Relaxed structures from a DFT study of C on O's site next to a vacancy of O in Al2O3 (R-3c)

They can include metastable forms, forms that only their symmetry keeps from distorting, and reference structures, such as a clean host or a free molecule. Many lattices were held, and may come from another functional. Learned potentials proposed many of the starting structures, and made any amorphous part.

A supercell with the defect (76 Al, 1 C and 112 O atoms, charge -1, net moment 1 μB), relaxed in HSE06:
189
Lattice="4.7596 10.9917 -4.3321 7.1393 -9.6178 -4.3321 -11.8989 -1.374 -4.3321" pbc="T T T"
Al 0 -0.006 -11.087
Al 0.003 -2.755 -10.598
Al -2.379 1.372 -10.594
Al 2.385 1.371 -10.597
O -3.099 -2.864 -9.758
O 1.652 -2.858 -9.752
O -0.714 -1.274 -9.786
O -3.309 0 -9.766
O 1.467 -0.004 -9.753
O -0.712 1.27 -9.781
O -3.11 -5.386 -9.749
O -0.921 -4.127 -9.75
O 4.031 -1.257 -9.749
O 6.207 0.005 -9.735
O 4.025 1.263 -9.744
O -3.106 2.863 -9.75
O 1.652 2.853 -9.75
O -0.924 4.117 -9.739
O -3.107 5.383 -9.747
Al -4.758 -5.497 -8.904
Al -0.002 -5.499 -8.905
Al -2.365 -1.367 -8.905
Al 2.388 -1.38 -8.904
Al 7.14 -1.367 -8.906
Al -4.774 2.749 -8.911
Al -0.001 2.737 -8.918
Al 4.752 2.746 -8.898
Al -2.377 6.868 -8.906
Al 0.024 -0.011 -8.456
Al -4.761 -8.248 -8.426
Al -2.38 -4.117 -8.423
Al 2.38 -4.121 -8.422
Al -4.759 -0.011 -8.426
Al 4.76 0.001 -8.426
Al 9.52 -0.002 -8.431
Al -2.386 4.114 -8.413
Al 2.377 4.119 -8.427
Al -4.753 8.244 -8.429
O -1.599 -0.117 -7.704
O -4.072 1.525 -7.65
O -3.829 -9.621 -7.588
O -6.411 -8.353 -7.58
O -1.648 -8.356 -7.584
O -4.033 -6.765 -7.581
O 0.717 -6.748 -7.571
O -6.217 -5.502 -7.58
O -1.464 -5.496 -7.58
O -4.034 -4.245 -7.588
O 0.73 -4.237 -7.582
O 5.495 -4.231 -7.581
O -6.411 -2.638 -7.582
O -1.638 -2.646 -7.581
O 3.116 -2.635 -7.582
O 7.868 -2.636 -7.58
O -3.842 -1.406 -7.64
O 0.941 -1.383 -7.594
O 5.682 -1.376 -7.581
O 10.443 -1.38 -7.585
O -6.412 -0.112 -7.582
O 3.111 -0.112 -7.578
O 7.866 -0.113 -7.581
O 0.733 1.482 -7.587
O 5.479 1.485 -7.578
O 10.247 1.487 -7.588
O -1.458 2.715 -7.564
O 3.295 2.747 -7.58
O -6.232 2.761 -7.582
O 8.06 2.751 -7.577
O -4.04 4.027 -7.594
O 0.723 4.008 -7.585
O 5.478 4.014 -7.573
O -6.41 5.61 -7.584
O -1.652 5.6 -7.575
O 3.105 5.605 -7.58
O -3.835 6.872 -7.584
O 0.923 6.866 -7.578
O -6.401 8.131 -7.593
O -1.652 8.126 -7.58
O -4.027 9.729 -7.584
O 3.299 -5.472 -7.55
Al -2.45 1.3 -6.814
Al -7.14 -6.872 -6.733
Al -2.381 -6.874 -6.742
Al 2.359 -6.84 -6.706
Al 0.015 -2.754 -6.742
Al -4.744 -2.741 -6.742
Al 4.761 -2.745 -6.736
Al 9.519 -2.746 -6.737
Al -7.135 1.382 -6.735
Al 2.377 1.367 -6.735
Al 7.134 1.376 -6.738
Al -4.756 5.498 -6.736
Al 0.001 5.503 -6.738
Al 4.756 5.498 -6.736
Al -2.372 9.622 -6.744
Al 2.367 -9.606 -6.264
Al -4.762 -5.495 -6.255
Al -0.01 -5.498 -6.257
Al 4.756 -5.494 -6.255
Al -7.13 -1.374 -6.253
Al 2.376 -1.375 -6.253
Al 7.143 -1.37 -6.256
Al -9.52 2.747 -6.257
Al 4.752 2.747 -6.257
Al 0.013 2.764 -6.28
Al -2.379 6.879 -6.26
Al 2.379 6.878 -6.26
Al 7.14 6.871 -6.255
Al -2.35 -1.385 -6.226
Al -4.739 2.751 -6.242
O 4.026 -9.729 -5.403
O 1.635 -8.125 -5.382
O 6.418 -8.121 -5.399
O -0.929 -6.874 -5.413
O 3.838 -6.853 -5.392
O -3.111 -5.623 -5.413
O 1.643 -5.606 -5.403
O 6.412 -5.605 -5.42
O -5.497 -4.022 -5.415
O -0.723 -4.028 -5.409
O 4.043 -4.007 -5.407
O -3.31 -2.808 -5.431
O 1.489 -2.771 -5.419
O -8.062 -2.749 -5.417
O 6.219 -2.746 -5.415
O -10.244 -1.483 -5.417
O -5.49 -1.502 -5.415
O -0.648 -1.539 -5.426
O 4.03 -1.485 -5.414
O -7.869 0.11 -5.419
O 1.631 0.113 -5.415
O 6.399 0.112 -5.426
C -2.934 0.165 -5.401
O -10.441 1.374 -5.418
O -5.704 1.396 -5.411
O 3.828 1.371 -5.415
O -7.879 2.64 -5.412
O 1.656 2.643 -5.423
O 6.396 2.636 -5.43
O -3.117 2.765 -5.411
O -5.492 4.245 -5.413
O -0.715 4.241 -5.415
O 4.026 4.235 -5.415
O -3.303 5.528 -5.407
O 1.461 5.498 -5.415
O 6.212 5.499 -5.419
O -0.727 6.761 -5.415
O 4.031 6.757 -5.417
O 1.654 8.352 -5.407
O 6.414 8.354 -5.415
O 3.84 9.608 -5.398
Al 4.755 -8.242 -4.573
Al -2.379 -4.131 -4.575
Al 2.391 -4.127 -4.568
Al -9.513 0.004 -4.576
Al -4.673 0.01 -4.626
Al -0.07 -0.012 -4.561
Al 4.757 0.001 -4.569
Al 2.381 4.123 -4.569
Al -2.376 4.151 -4.574
Al 4.762 8.243 -4.573
Al 2.372 -6.875 -4.078
Al 0.015 -2.753 -4.096
Al -4.752 -2.738 -4.096
Al 4.764 -2.747 -4.088
Al -7.119 1.365 -4.091
Al 2.367 1.368 -4.095
Al 0.008 5.5 -4.092
Al 4.756 5.498 -4.089
Al -2.491 1.386 -4.041
O -1.649 -2.858 -3.253
O 3.301 -0.001 -3.252
O 0.724 1.273 -3.261
O -1.648 2.853 -3.261
O 3.106 2.859 -3.251
O 0.922 4.123 -3.25
O 3.104 5.386 -3.251
O 3.106 -5.385 -3.243
O 0.926 -4.123 -3.245
O 3.115 -2.862 -3.244
O -4.054 -1.283 -3.197
O 0.737 -1.269 -3.243
O -6.222 -0.002 -3.245
O -1.409 0.025 -3.158
O -4.081 1.307 -3.149
Al -2.385 -1.361 -2.421
Al 2.381 -1.373 -2.411
Al -0.004 2.744 -2.412
Al -0.001 -0.004 -1.909
